Relaxed structures from a DFT study of these cases:
- tricarbonyl(trimethylenemethane)ruthenium adsorbed on a full inhibitor layer of butylamine (bound by BuNH2 → C4H11N*; 1.7 per nm²) on amorphous Si3N4 with 4.3 NH2 and 4.3 NH per nm²
- the reaction N-H* + Ru(tmm)(CO)3 → N-Ru(CO)3(tmm·H)* (Ru(tmm)(CO)3 = tricarbonyl(trimethylenemethane)ruthenium) at a full inhibitor layer of butylamine (bound by BuNH2 → C4H11N*; 1.7 per nm²) on amorphous Si3N4 with 4.3 NH2 and 4.3 NH per nm²
- the reaction Ru(tmm)(CO)3 → Ru(tmm)(CO)2* + CO (Ru(tmm)(CO)3 = tricarbonyl(trimethylenemethane)ruthenium) at a full inhibitor layer of butylamine (bound by BuNH2 → C4H11N*; 1.7 per nm²) on amorphous Si3N4 with 4.3 NH2 and 4.3 NH per nm²
- tricarbonyl(trimethylenemethane)ruthenium adsorbed on a full inhibitor layer of butylamine (bound by BuNH2 → C4H11N*; 1.7 per nm²), less one molecule per cell, on amorphous Si3N4 with 4.3 NH2 and 4.3 NH per nm²
- the reaction N-H* + Ru(tmm)(CO)3 → N-Ru(CO)3(tmm·H)* (Ru(tmm)(CO)3 = tricarbonyl(trimethylenemethane)ruthenium) at a full inhibitor layer of butylamine (bound by BuNH2 → C4H11N*; 1.7 per nm²), less one molecule per cell, on amorphous Si3N4 with 4.3 NH2 and 4.3 NH per nm²
- the reaction Ru(tmm)(CO)3 → Ru(tmm)(CO)2* + CO (Ru(tmm)(CO)3 = tricarbonyl(trimethylenemethane)ruthenium) at a full inhibitor layer of butylamine (bound by BuNH2 → C4H11N*; 1.7 per nm²), less one molecule per cell, on amorphous Si3N4 with 4.3 NH2 and 4.3 NH per nm²

They can include metastable forms and reference structures, such as a clean host or a free molecule. Learned potentials proposed many of the starting structures, and made any amorphous part.

A slab (C14H56N48O2RuSi31), relaxed in r2SCAN+rVV10 with the first 39 atoms held:
152
Lattice="10.7284 0 0 0.5929 10.8538 0 0 0 27.5" pbc="T T F"
H 2.188 4.547 6
H 5.754 2.33 6.18
H 10.494 4.261 6.169
H 3.997 7.335 6.398
H 6.981 8.052 6.417
H 3.483 2.948 6.589
H 6.258 10.457 6.727
H 5.228 4.859 6.786
Si 1.007 4.577 6.898
H 1.956 8.568 7.009
H 10.335 1.802 7.178
N 3.734 6.919 7.282
Si 5.192 1.868 7.478
N 3.711 2.662 7.536
N 8.811 6.255 7.483
H 2.967 10.382 7.474
N 5.474 0.144 7.553
H 8.732 0.884 7.605
H 11.187 8.916 7.608
N 0.959 6.191 7.706
Si 7.428 7.49 7.714
N 8.138 0.096 7.828
Si 4.791 5.75 7.882
Si 2.231 7.385 7.867
N 10.335 8.554 8.019
N 1.193 3.546 8.275
Si 10.277 6.88 8.401
N 3.258 10.443 8.433
Si 10.619 2.415 8.501
N 6.178 6.616 8.522
Si 6.697 0.455 8.707
N 6.376 2.136 8.839
Si 2.889 3.427 8.774
Si 9.291 9.658 8.783
Si 8.696 4.95 8.914
N 7.897 8.588 8.904
N 9.094 3.269 8.985
N 3.942 4.813 9.137
N 2.371 7.853 9.543
Si 2.192 0.782 9.608
N 0.479 1.073 9.575
Si 3.488 9.254 9.636
Si 7.548 2.991 9.763
N 9.804 5.963 9.774
N 7.277 4.704 9.929
N 3.039 2.239 10.023
N 5.019 8.687 10.046
Si 6.711 8.97 10.102
Si 6.459 6.219 10.221
N 7.044 10.665 10.29
N 9.625 10.389 10.409
Si 3.919 5.064 10.848
N 3.264 10.53 10.825
Si 10.568 0.045 10.99
Si 1.928 7.07 11.138
Si 7.771 0.391 11.243
N 8.091 2.135 11.173
N 5.041 6.248 11.22
N 7.043 7.637 11.17
N 2.301 5.313 11.304
Si 10.017 5.689 11.429
Si 4.734 7.904 11.626
Si 3.589 2.385 11.679
N 10.546 4.037 11.689
H 5.535 3.669 11.76
N 4.53 3.764 11.755
N 11.077 6.973 11.842
N 0.915 9.525 11.897
Si 9.536 2.668 12.115
N 3.058 7.932 12.157
N 10.518 1.25 12.266
Si 4.134 10.585 12.296
N 4.517 1.125 12.418
Si 1.411 4.212 12.374
N 8.631 5.83 12.398
N 2.163 2.642 12.649
Si 7.883 7.345 12.676
Si 10.527 8.439 12.692
N 5.164 9.243 12.701
H 6.146 9.499 12.67
N 7.298 0.253 12.9
H 8.397 5.048 12.993
N 8.914 8.587 13.032
Si 2.15 9.094 13.207
H 8.178 10.143 13.241
Si 1.232 1.296 13.261
Si 5.941 1.154 13.386
N 2.833 10.731 13.437
N 8.99 3.137 13.71
H 6.054 6.331 13.737
H 7.049 3.206 13.825
H 5.383 3.356 13.83
N 6.164 2.726 13.96
N 1.212 4.795 13.984
N 6.707 7.08 13.951
H 0.967 5.769 14.103
N 0.8 8.583 14.12
H 9.614 3.776 14.196
H 8.633 2.422 14.329
H 4.324 8.747 14.419
H 1.905 4.508 14.661
H 10.451 2.052 14.806
H 3.95 6.531 14.771
H 7.151 6.851 14.833
N 3.392 8.539 14.798
H 6.172 10.037 14.775
N 0.566 1.497 14.916
H 0.8 7.964 14.915
N 5.56 0.188 14.972
H 3.5 2.237 14.957
H 0.229 0.557 15.135
H 4.6 0.393 15.261
H 8.767 10.341 15.278
C 3.438 7.218 15.449
H 3.18 9.233 15.507
H 2.421 6.841 15.582
H 9.371 7.922 15.637
H 5.544 5.098 15.842
H 2.88 0.097 15.89
H 6.761 1.538 16.032
C 3.417 2.662 15.952
C 6.465 0.495 16.146
H 3.772 3.678 16.056
H 7.056 8.616 16.059
C 8.243 10.405 16.237
H 5.075 7.86 16.682
C 9.024 8.034 16.667
C 7.853 9.006 16.704
C 4.127 7.322 16.806
C 2.859 0.508 16.894
Ru 1.417 2.209 16.851
C 0.737 3.955 16.941
C 5.621 5.267 16.919
H 5.85 0.42 17.045
H 8.946 10.838 16.955
C 3.423 1.807 17.095
O 0.401 5.051 17.092
H 6.519 5.866 17.095
H 8.75 7.051 17.054
H 9.857 8.403 17.271
H 5.772 4.293 17.387
H 3.502 5.352 17.384
C 4.395 5.979 17.48
H 3.496 7.942 17.453
H 7.431 9.069 17.714
H 3.371 10.672 17.725
C 0.089 1.486 17.961
C 3.028 2.432 18.33
H 3.342 3.451 18.52
H 4.536 6.137 18.552
O 10.058 1.041 18.708
H 2.916 1.809 19.209

A slab (C15H56N48O3RuSi31), relaxed in r2SCAN+rVV10 with the first 39 atoms held:
154
Lattice="10.7284 0 0 0.5929 10.8538 0 0 0 27.5" pbc="T T F"
H 2.188 4.547 6
H 5.754 2.33 6.18
H 10.494 4.261 6.169
H 3.997 7.335 6.398
H 6.981 8.052 6.417
H 3.483 2.948 6.589
H 6.258 10.457 6.727
H 5.228 4.859 6.786
Si 1.007 4.577 6.898
H 1.956 8.568 7.009
H 10.335 1.802 7.178
N 3.734 6.919 7.282
Si 5.192 1.868 7.478
N 3.711 2.662 7.536
N 8.811 6.255 7.483
H 2.967 10.382 7.474
N 5.474 0.144 7.553
H 8.732 0.884 7.605
H 11.187 8.916 7.608
N 0.959 6.191 7.706
Si 7.428 7.49 7.714
N 8.138 0.096 7.828
Si 4.791 5.75 7.882
Si 2.231 7.385 7.867
N 10.335 8.554 8.019
N 1.193 3.546 8.275
Si 10.277 6.88 8.401
N 3.258 10.443 8.433
Si 10.619 2.415 8.501
N 6.178 6.616 8.522
Si 6.697 0.455 8.707
N 6.376 2.136 8.839
Si 2.889 3.427 8.774
Si 9.291 9.658 8.783
Si 8.696 4.95 8.914
N 7.897 8.588 8.904
N 9.094 3.269 8.985
N 3.942 4.813 9.137
N 2.371 7.853 9.543
Si 2.166 0.771 9.602
N 0.453 1.059 9.579
Si 3.504 9.249 9.63
Si 7.558 2.983 9.766
N 9.8 5.96 9.773
N 7.279 4.7 9.928
N 3.014 2.228 9.997
N 5.035 8.682 10.067
Si 6.732 8.962 10.132
Si 6.486 6.225 10.229
N 7.043 10.665 10.288
N 9.617 10.343 10.461
Si 3.925 5.094 10.844
N 3.225 10.507 10.814
Si 10.57 0.032 11.031
Si 1.917 7.086 11.139
N 8.137 2.109 11.151
N 5.067 6.268 11.227
N 7.148 7.631 11.195
Si 7.748 0.383 11.259
N 2.3 5.341 11.306
Si 9.986 5.668 11.422
Si 3.562 2.408 11.632
H 5.519 3.671 11.738
N 4.516 3.775 11.713
N 10.546 4.036 11.689
Si 4.716 7.911 11.653
N 11.034 6.973 11.82
N 0.922 9.514 11.953
Si 9.565 2.64 12.117
N 3.051 7.93 12.176
N 4.485 1.135 12.304
N 10.551 1.232 12.298
Si 4.119 10.586 12.264
Si 1.413 4.214 12.358
N 8.596 5.765 12.406
N 2.167 2.666 12.614
Si 10.612 8.397 12.728
N 5.155 9.252 12.7
Si 7.78 7.218 12.785
H 6.138 9.505 12.77
N 7.139 0.26 12.881
H 8.481 4.999 13.057
Si 5.828 1.246 13.339
Si 1.264 1.336 13.331
N 8.959 8.427 13.277
Si 2.2 9.094 13.281
N 2.856 10.736 13.444
H 7.82 0.025 13.617
N 9.005 3.05 13.72
N 6.174 2.809 13.808
H 7.136 3.148 13.771
H 5.479 3.538 13.759
N 1.209 4.79 13.986
H 0.957 5.767 14.082
N 6.811 7.128 14.147
N 0.873 8.451 14.131
H 9.683 3.645 14.191
H 6.042 6.473 14.174
H 8.877 2.229 14.304
H 4.376 8.713 14.384
H 1.998 4.589 14.587
C 8.756 8.989 14.564
H 4.176 0.232 14.741
H 2.901 6.561 14.658
H 7.299 4.849 14.824
N 3.454 8.563 14.819
O 9.289 10.07 14.837
N 5.171 0.435 14.919
N 0.947 1.741 14.968
H 0.834 7.905 14.973
H 6.221 10.376 15.06
H 0.661 2.69 15.164
H 9.53 5.76 15.173
C 3.392 7.2 15.396
H 0.382 1.084 15.494
H 4.412 6.827 15.524
H 3.35 9.253 15.557
C 7.174 4.713 15.891
H 7.342 1.693 16.007
H 4.938 2.237 15.972
Ru 7.712 7.871 15.965
H 7.548 3.722 16.147
H 3.721 4.577 16.125
H 6.11 4.748 16.135
C 9.195 6.21 16.104
C 5.266 1.222 16.195
H 1.399 5.445 16.52
C 7.953 5.736 16.641
C 6.202 8.804 16.564
C 6.678 1.216 16.735
C 2.672 7.171 16.741
H 1.799 7.834 16.711
H 7.038 0.188 16.834
H 9.995 6.48 16.786
H 4.574 0.774 16.908
C 3.329 4.726 17.136
C 2.221 5.773 17.163
O 5.328 9.224 17.21
C 8.772 8.703 17.252
H 2.965 3.759 17.487
H 3.339 7.592 17.5
H 4.17 5.022 17.77
C 7.386 6.308 17.775
H 8.794 2.677 17.851
H 6.307 2.919 18.003
O 9.475 9.223 18.002
C 6.772 1.929 18.079
H 6.387 6.004 18.065
H 1.804 5.832 18.173
H 7.983 6.77 18.549
H 8.695 1.096 18.628
C 8.212 2.072 18.551
H 6.189 1.371 18.82
H 8.265 2.556 19.527

A slab (C11H45N47O3RuSi31), relaxed in r2SCAN+rVV10 with the first 39 atoms held:
138
Lattice="10.7284 0 0 0.5929 10.8538 0 0 0 27.5" pbc="T T F"
H 2.188 4.547 6
H 5.754 2.33 6.18
H 10.494 4.261 6.169
H 3.997 7.335 6.398
H 6.981 8.052 6.417
H 3.483 2.948 6.589
H 6.258 10.457 6.727
H 5.228 4.859 6.786
Si 1.007 4.577 6.898
H 1.956 8.568 7.009
H 10.335 1.802 7.178
N 3.734 6.919 7.282
Si 5.192 1.868 7.478
N 3.711 2.662 7.536
N 8.811 6.255 7.483
H 2.967 10.382 7.474
N 5.474 0.144 7.553
H 8.732 0.884 7.605
H 11.187 8.916 7.608
N 0.959 6.191 7.706
Si 7.428 7.49 7.714
N 8.138 0.096 7.828
Si 4.791 5.75 7.882
Si 2.231 7.385 7.867
N 10.335 8.554 8.019
N 1.193 3.546 8.275
Si 10.277 6.88 8.401
N 3.258 10.443 8.433
Si 10.619 2.415 8.501
N 6.178 6.616 8.522
Si 6.697 0.455 8.707
N 6.376 2.136 8.839
Si 2.889 3.427 8.774
Si 9.291 9.658 8.783
Si 8.696 4.95 8.914
N 7.897 8.588 8.904
N 9.094 3.269 8.985
N 3.942 4.813 9.137
N 2.371 7.853 9.543
Si 2.204 0.78 9.614
N 0.486 1.085 9.579
Si 3.5 9.246 9.627
Si 7.54 2.993 9.79
N 9.808 5.957 9.774
N 3.055 2.234 10.012
N 7.297 4.715 9.951
N 5.028 8.678 10.048
Si 6.717 8.968 10.106
Si 6.456 6.215 10.227
N 7.024 10.665 10.29
N 9.594 10.436 10.401
Si 3.959 5.036 10.84
N 3.287 10.516 10.82
Si 10.532 0.114 10.966
Si 1.957 7.041 11.132
N 8.1 2.132 11.198
N 5.038 6.243 11.224
N 7.04 7.637 11.187
Si 7.734 0.398 11.262
N 2.344 5.305 11.325
Si 10.026 5.681 11.43
N 4.664 3.696 11.598
Si 4.754 7.895 11.627
Si 3.643 2.383 11.65
N 10.551 4.027 11.698
N 11.098 6.964 11.811
N 0.862 9.538 11.779
Si 9.551 2.654 12.156
N 3.068 7.958 12.155
N 10.561 1.251 12.308
Si 4.167 10.569 12.288
N 4.532 1.112 12.403
H 5.298 3.883 12.361
Si 1.425 4.2 12.361
N 8.698 5.843 12.487
N 2.225 2.667 12.617
H 6.166 9.506 12.622
Si 7.902 7.347 12.691
Si 10.554 8.412 12.663
N 5.194 9.214 12.725
H 8.212 5.008 12.782
N 7.243 0.217 12.919
Si 2.079 9.214 12.949
N 8.96 8.579 13.012
Si 1.301 1.342 13.315
H 8.185 10.141 13.274
Si 5.898 1.113 13.442
N 2.848 10.699 13.407
N 8.981 3.071 13.754
H 7.144 3.047 14.015
N 1.143 4.82 13.969
H 0.462 5.574 13.969
N 6.741 6.977 13.951
N 0.94 8.577 14.038
N 6.226 2.606 14.129
H 9.586 3.747 14.207
H 6.038 7.672 14.166
H 8.919 2.254 14.352
H 1.962 5.172 14.45
H 5.504 3.226 14.459
H 5.529 10.057 14.581
H 4.741 5.282 14.739
H 1.098 7.841 14.709
H 7.221 6.727 14.808
N 5.17 0.154 14.909
N 1.044 1.78 14.956
H 3.409 4.025 15.025
H 4.249 0.57 15.082
H 0.773 2.744 15.113
C 4.154 4.696 15.442
H 8.513 10.623 15.393
H 0.529 1.141 15.545
H 7.557 9.172 15.501
O 4.017 8.617 15.961
C 7.792 10.104 16.03
C 5.942 0.082 16.188
C 3.756 7.605 16.431
H 6.172 1.108 16.481
H 10.416 9.41 16.523
H 6.253 5.867 16.596
C 4.737 4.327 16.698
H 9.439 7.969 16.697
H 5.874 10.498 16.94
O 0.42 5.705 16.956
C 1.559 5.786 17.018
H 3.054 3.064 17.218
Ru 3.466 5.889 17.216
C 9.692 8.918 17.176
C 5.627 5.289 17.263
C 8.446 9.774 17.366
C 3.833 3.706 17.615
H 8.704 10.702 17.889
H 7.726 9.251 18.006
H 10.176 8.697 18.13
H 6.01 5.128 18.263
H 4.17 3.494 18.623
C 3.396 6.478 19.032
O 3.398 6.801 20.13

A slab (C11H45N47O3RuSi31), relaxed in r2SCAN+rVV10 with the first 39 atoms held:
138
Lattice="10.7284 0 0 0.5929 10.8538 0 0 0 27.5" pbc="T T F"
H 2.188 4.547 6
H 5.754 2.33 6.18
H 10.494 4.261 6.169
H 3.997 7.335 6.398
H 6.981 8.052 6.417
H 3.483 2.948 6.589
H 6.258 10.457 6.727
H 5.228 4.859 6.786
Si 1.007 4.577 6.898
H 1.956 8.568 7.009
H 10.335 1.802 7.178
N 3.734 6.919 7.282
Si 5.192 1.868 7.478
N 3.711 2.662 7.536
N 8.811 6.255 7.483
H 2.967 10.382 7.474
N 5.474 0.144 7.553
H 8.732 0.884 7.605
H 11.187 8.916 7.608
N 0.959 6.191 7.706
Si 7.428 7.49 7.714
N 8.138 0.096 7.828
Si 4.791 5.75 7.882
Si 2.231 7.385 7.867
N 10.335 8.554 8.019
N 1.193 3.546 8.275
Si 10.277 6.88 8.401
N 3.258 10.443 8.433
Si 10.619 2.415 8.501
N 6.178 6.616 8.522
Si 6.697 0.455 8.707
N 6.376 2.136 8.839
Si 2.889 3.427 8.774
Si 9.291 9.658 8.783
Si 8.696 4.95 8.914
N 7.897 8.588 8.904
N 9.094 3.269 8.985
N 3.942 4.813 9.137
N 2.371 7.853 9.543
Si 2.201 0.779 9.612
N 0.482 1.081 9.571
Si 3.499 9.248 9.627
Si 7.549 2.989 9.771
N 9.802 5.962 9.774
N 7.28 4.706 9.932
N 3.056 2.232 10.012
N 5.026 8.674 10.034
Si 6.713 8.972 10.104
Si 6.468 6.224 10.227
N 7.02 10.668 10.288
N 9.589 10.434 10.396
N 3.28 10.519 10.822
Si 3.947 5.048 10.854
Si 10.525 0.107 10.958
Si 1.95 7.035 11.128
N 8.074 2.14 11.195
N 5.049 6.249 11.229
N 7.053 7.645 11.182
Si 7.731 0.397 11.26
N 2.329 5.294 11.323
Si 10.015 5.676 11.427
Si 4.747 7.908 11.623
Si 3.607 2.381 11.67
H 5.575 3.643 11.74
N 10.537 4.028 11.691
N 4.57 3.749 11.754
N 11.099 6.949 11.824
N 0.863 9.533 11.777
N 3.062 7.952 12.144
Si 9.526 2.66 12.152
N 10.527 1.25 12.281
Si 4.167 10.581 12.288
N 4.533 1.124 12.405
Si 1.408 4.183 12.363
N 8.639 5.832 12.411
N 2.18 2.637 12.611
Si 7.917 7.365 12.686
Si 10.565 8.406 12.671
N 5.167 9.226 12.701
H 6.153 9.469 12.682
N 7.255 0.216 12.913
Si 2.086 9.213 12.944
H 8.385 5.057 13.008
N 8.979 8.583 13.028
Si 1.241 1.312 13.307
H 8.197 10.14 13.271
Si 5.905 1.102 13.443
N 2.844 10.704 13.413
N 8.992 3.076 13.763
H 5.45 3.315 13.89
H 6.026 6.576 13.905
N 1.165 4.741 13.99
N 6.805 7.212 14.006
N 0.957 8.571 14.033
N 6.153 2.627 14.128
H 7.094 3.026 14.057
H 0.771 5.673 14.061
H 9.657 3.713 14.195
H 8.956 2.25 14.354
H 4.362 5.268 14.478
H 1.985 4.696 14.582
H 5.779 9.94 14.604
H 3.211 6.676 14.653
H 1.074 7.906 14.779
N 5.299 0.065 14.91
N 0.773 1.626 14.932
H 7.254 7.033 14.895
H 4.345 0.383 15.101
C 3.943 6.032 15.127
H 0.677 2.6 15.19
H 8.089 0.107 15.355
H 7.978 9.377 15.53
H 1.318 1.133 15.623
C 8.063 10.353 16.022
C 6.097 0.121 16.18
H 6.066 4.835 16.22
C 4.738 6.553 16.194
H 6.159 1.172 16.465
O 3.546 2.298 16.54
H 10.764 10.141 16.501
H 3.287 8.096 16.659
C 3.455 3.416 16.78
C 5.606 5.61 16.825
H 10.051 8.558 16.752
H 6.114 10.443 16.942
C 1.524 5.585 17.102
O 0.403 5.808 17.053
C 4.044 7.44 17.074
Ru 3.417 5.283 17.179
C 10.147 9.556 17.186
C 8.776 10.199 17.359
H 6.149 5.91 17.714
H 8.289 0.328 17.833
H 4.544 7.787 17.971
H 8.162 9.594 18.036
H 10.668 9.465 18.141
C 3.518 5.104 19.083
O 3.607 5.02 20.22

A slab (C11H45N47O3RuSi31), relaxed in r2SCAN+rVV10 with the first 39 atoms held:
138
Lattice="10.7284 0 0 0.5929 10.8538 0 0 0 27.5" pbc="T T F"
H 2.188 4.547 6
H 5.754 2.33 6.18
H 10.494 4.261 6.169
H 3.997 7.335 6.398
H 6.981 8.052 6.417
H 3.483 2.948 6.589
H 6.258 10.457 6.727
H 5.228 4.859 6.786
Si 1.007 4.577 6.898
H 1.956 8.568 7.009
H 10.335 1.802 7.178
N 3.734 6.919 7.282
Si 5.192 1.868 7.478
N 3.711 2.662 7.536
N 8.811 6.255 7.483
H 2.967 10.382 7.474
N 5.474 0.144 7.553
H 8.732 0.884 7.605
H 11.187 8.916 7.608
N 0.959 6.191 7.706
Si 7.428 7.49 7.714
N 8.138 0.096 7.828
Si 4.791 5.75 7.882
Si 2.231 7.385 7.867
N 10.335 8.554 8.019
N 1.193 3.546 8.275
Si 10.277 6.88 8.401
N 3.258 10.443 8.433
Si 10.619 2.415 8.501
N 6.178 6.616 8.522
Si 6.697 0.455 8.707
N 6.376 2.136 8.839
Si 2.889 3.427 8.774
Si 9.291 9.658 8.783
Si 8.696 4.95 8.914
N 7.897 8.588 8.904
N 9.094 3.269 8.985
N 3.942 4.813 9.137
N 2.371 7.853 9.543
Si 2.203 0.779 9.614
N 0.485 1.083 9.577
Si 3.502 9.245 9.625
Si 7.538 2.995 9.786
N 9.809 5.959 9.775
N 7.289 4.712 9.933
N 3.055 2.232 10.012
N 5.027 8.667 10.04
Si 6.716 8.969 10.107
Si 6.468 6.216 10.231
N 7.022 10.666 10.29
N 9.592 10.433 10.398
Si 3.967 5.033 10.843
N 3.287 10.515 10.82
Si 10.529 0.11 10.962
Si 1.956 7.03 11.128
N 8.098 2.136 11.196
N 7.054 7.641 11.187
Si 7.736 0.4 11.256
N 2.348 5.297 11.321
N 5.055 6.238 11.253
Si 10.027 5.67 11.428
N 4.665 3.687 11.595
Si 4.745 7.901 11.624
Si 3.643 2.374 11.653
N 10.562 4.025 11.702
N 11.106 6.944 11.832
N 0.852 9.529 11.774
N 3.062 7.952 12.146
Si 9.549 2.655 12.151
N 10.553 1.246 12.301
H 5.316 3.861 12.346
Si 4.17 10.568 12.29
N 4.535 1.108 12.415
Si 1.438 4.187 12.365
N 8.655 5.824 12.42
N 2.221 2.646 12.616
Si 7.909 7.345 12.691
Si 10.556 8.399 12.672
N 5.175 9.213 12.711
H 6.158 9.465 12.668
N 7.265 0.215 12.912
Si 2.078 9.21 12.932
H 8.365 5.023 12.962
N 8.968 8.565 13.045
Si 1.291 1.329 13.31
H 8.198 10.133 13.266
Si 5.911 1.095 13.437
N 2.844 10.691 13.402
N 8.99 3.093 13.751
H 6.011 6.498 13.83
H 7.101 3.061 14.036
N 1.207 4.757 13.997
N 6.782 7.13 14.02
N 0.95 8.575 14.037
N 6.199 2.594 14.139
H 0.833 5.696 14.064
H 9.667 3.702 14.203
H 8.872 2.274 14.339
H 5.444 3.215 14.384
H 2.031 4.689 14.578
H 5.803 9.942 14.618
H 1.127 7.838 14.702
H 7.279 6.759 14.824
N 5.289 0.072 14.913
O 4.43 4.982 14.933
N 1.007 1.73 14.955
H 4.316 0.352 15.079
H 0.706 2.676 15.149
H 4.172 8.519 15.177
H 8.055 0.007 15.351
H 0.502 1.059 15.519
H 7.872 9.329 15.634
C 4.068 5.608 15.825
H 2.633 9.126 15.985
C 3.59 8.629 16.088
C 8.009 10.329 16.063
C 6.074 0.168 16.186
H 6.189 1.23 16.41
H 6.057 7.759 16.538
H 10.699 9.929 16.553
H 9.852 8.444 16.918
O 0.511 6.162 17.035
H 6.07 10.558 16.973
C 1.634 6.367 17.119
Ru 3.513 6.715 17.261
C 10.032 9.458 17.28
C 5.439 7.845 17.425
C 4.259 8.652 17.351
C 8.721 10.223 17.405
H 8.312 0.373 17.804
H 8.067 9.72 18.126
H 10.549 9.391 18.24
H 5.933 7.726 18.381
H 2.438 9.081 18.447
C 3.402 8.589 18.494
C 3.853 5.469 18.676
O 4.088 4.748 19.532
H 3.846 8.493 19.477

A slab (C4H39N47Si31), relaxed in r2SCAN+rVV10 with the first 39 atoms held:
121
Lattice="10.7284 0 0 0.5929 10.8538 0 0 0 25" pbc="T T F"
H 2.188 4.547 6
H 5.754 2.33 6.18
H 10.494 4.261 6.169
H 3.997 7.335 6.398
H 6.981 8.052 6.418
H 3.483 2.948 6.589
H 6.258 10.457 6.727
H 5.228 4.859 6.786
Si 1.007 4.577 6.898
H 1.956 8.568 7.009
H 10.335 1.802 7.179
N 3.734 6.919 7.282
Si 5.192 1.868 7.478
N 3.711 2.662 7.536
N 8.811 6.255 7.483
H 2.967 10.382 7.474
N 5.474 0.144 7.553
H 8.732 0.884 7.606
H 11.187 8.916 7.608
N 0.959 6.191 7.706
Si 7.428 7.49 7.714
N 8.138 0.096 7.828
Si 4.791 5.75 7.882
Si 2.231 7.385 7.867
N 10.335 8.554 8.019
N 1.193 3.546 8.275
Si 10.277 6.88 8.401
N 3.258 10.443 8.433
Si 10.619 2.415 8.501
N 6.178 6.616 8.522
Si 6.697 0.455 8.707
N 6.376 2.136 8.839
Si 2.889 3.427 8.774
Si 9.291 9.658 8.783
Si 8.696 4.95 8.914
N 7.897 8.588 8.904
N 9.094 3.269 8.985
N 3.942 4.813 9.137
N 2.371 7.853 9.543
Si 2.198 0.78 9.61
N 0.48 1.083 9.574
Si 3.497 9.247 9.625
Si 7.548 2.989 9.774
N 9.803 5.959 9.779
N 7.28 4.706 9.931
N 3.056 2.23 10.01
N 5.025 8.673 10.029
Si 6.713 8.971 10.104
Si 6.47 6.224 10.229
N 7.02 10.668 10.288
N 9.589 10.433 10.397
N 3.269 10.517 10.82
Si 3.948 5.05 10.851
Si 10.525 0.107 10.962
Si 1.943 7.037 11.128
N 8.078 2.142 11.199
N 5.05 6.251 11.228
N 7.056 7.645 11.184
Si 7.731 0.399 11.26
N 2.324 5.298 11.304
Si 10.007 5.68 11.437
Si 4.738 7.908 11.617
Si 3.612 2.383 11.665
N 4.568 3.75 11.748
N 10.541 4.039 11.728
H 5.573 3.667 11.801
N 11.093 6.951 11.835
N 0.852 9.533 11.786
N 3.057 7.952 12.144
Si 9.53 2.66 12.165
N 10.531 1.25 12.288
Si 4.162 10.579 12.278
N 4.531 1.119 12.398
Si 1.426 4.196 12.369
N 8.622 5.827 12.416
N 2.181 2.64 12.601
H 6.152 9.482 12.633
Si 7.897 7.359 12.701
Si 10.556 8.404 12.688
N 5.169 9.229 12.682
N 7.255 0.211 12.912
Si 2.081 9.211 12.946
H 8.387 5.055 13.024
N 8.967 8.568 13.059
Si 1.253 1.32 13.304
H 8.2 10.137 13.274
Si 5.897 1.083 13.442
N 2.845 10.703 13.41
N 8.987 3.067 13.774
H 6.005 6.54 13.913
H 5.427 3.285 14
N 1.277 4.786 14.003
N 6.765 7.202 14.017
N 0.955 8.573 14.042
H 7.077 2.997 14.108
H 0.938 5.741 14.052
N 6.141 2.588 14.162
H 9.644 3.705 14.216
H 8.956 2.238 14.361
H 2.143 4.735 14.527
H 5.865 9.864 14.557
H 1.113 7.889 14.763
N 0.824 1.672 14.929
H 7.219 7.035 14.905
N 5.877 10.845 14.875
H 4.29 0.209 15.001
H 0.82 2.642 15.214
H 8.006 0.393 15.463
H 8.12 9.572 15.541
H 1.231 1.075 15.632
C 8.044 10.527 16.073
C 6.001 0.098 16.185
H 5.917 1.136 16.509
H 10.32 9.14 16.757
H 10.71 10.847 16.766
H 6.065 10.314 16.898
C 10.182 10.067 17.317
C 8.704 10.41 17.441
H 7.991 0.498 17.989
H 8.188 9.643 18.03
H 10.651 9.955 18.297
